Relaxed crystal structures

FeNi3Be4 (Im-3m), relaxed in r2SCAN:
{"group": "Im-3m", "cell": {"a": 5.199}, "sites": [["Be", "8c", 0.25, 0.25, 0.25], ["Fe", "2a", 0, 0, 0], ["Ni", "6b", 0, 0.5, 0.5]]}

FeNi3Be4 (P4/mmm), relaxed in r2SCAN:
{"group": "P4/mmm", "cell": {"a": 2.551, "c": 10.916}, "sites": [["Fe", "1a", 0, 0, 0], ["Ni", "2g", 0, 0, 0.2579], ["Ni", "1b", 0, 0, 0.5], ["Be", "2h", 0.5, 0.5, 0.1376], ["Be", "2h", 0.5, 0.5, 0.3782]]}

Ta3Ni4Be3Si2 (C2/m), relaxed in r2SCAN:
{"group": "C2/m", "cell": {"a": 8.057, "b": 4.745, "c": 7.832, "beta": 110.24}, "sites": [["Ta", "2a", 0, 0, 0], ["Ta", "4i", 0.1415, 0, 0.4192], ["Be", "2d", 0, 0.5, 0.5], ["Si", "4i", 0.3329, 0, 0.0011], ["Be", "4i", 0.5884, 0, 0.2587], ["Ni", "8j", 0.3336, 0.2518, 0.2517]]}

CoNiBe2 (Fm-3m), relaxed in LDA:
{"group": "Fm-3m", "cell": {"a": 5.082}, "sites": [["Be", "8c", 0.25, 0.25, 0.25], ["Co", "4a", 0, 0, 0], ["Ni", "4b", 0.5, 0.5, 0.5]]}

CoNiBe2 (R-3m), relaxed in r2SCAN:
{"group": "R-3m", "cell": {"a": 3.643, "c": 17.835}, "sites": [["Co", "6c", 0, 0, 0.1241], ["Ni", "6c", 0, 0, 0.374], ["Be", "3a", 0, 0, 0], ["Be", "3b", 0, 0, 0.5], ["Be", "6c", 0, 0, 0.2477]]}

CoNiBe2 (F-43m), relaxed in r2SCAN:
{"group": "F-43m", "cell": {"a": 5.321}, "sites": [["Be", "4a", 0, 0, 0], ["Be", "4c", 0.25, 0.25, 0.25], ["Co", "4b", 0.5, 0.5, 0.5], ["Ni", "4d", 0.75, 0.75, 0.75]]}
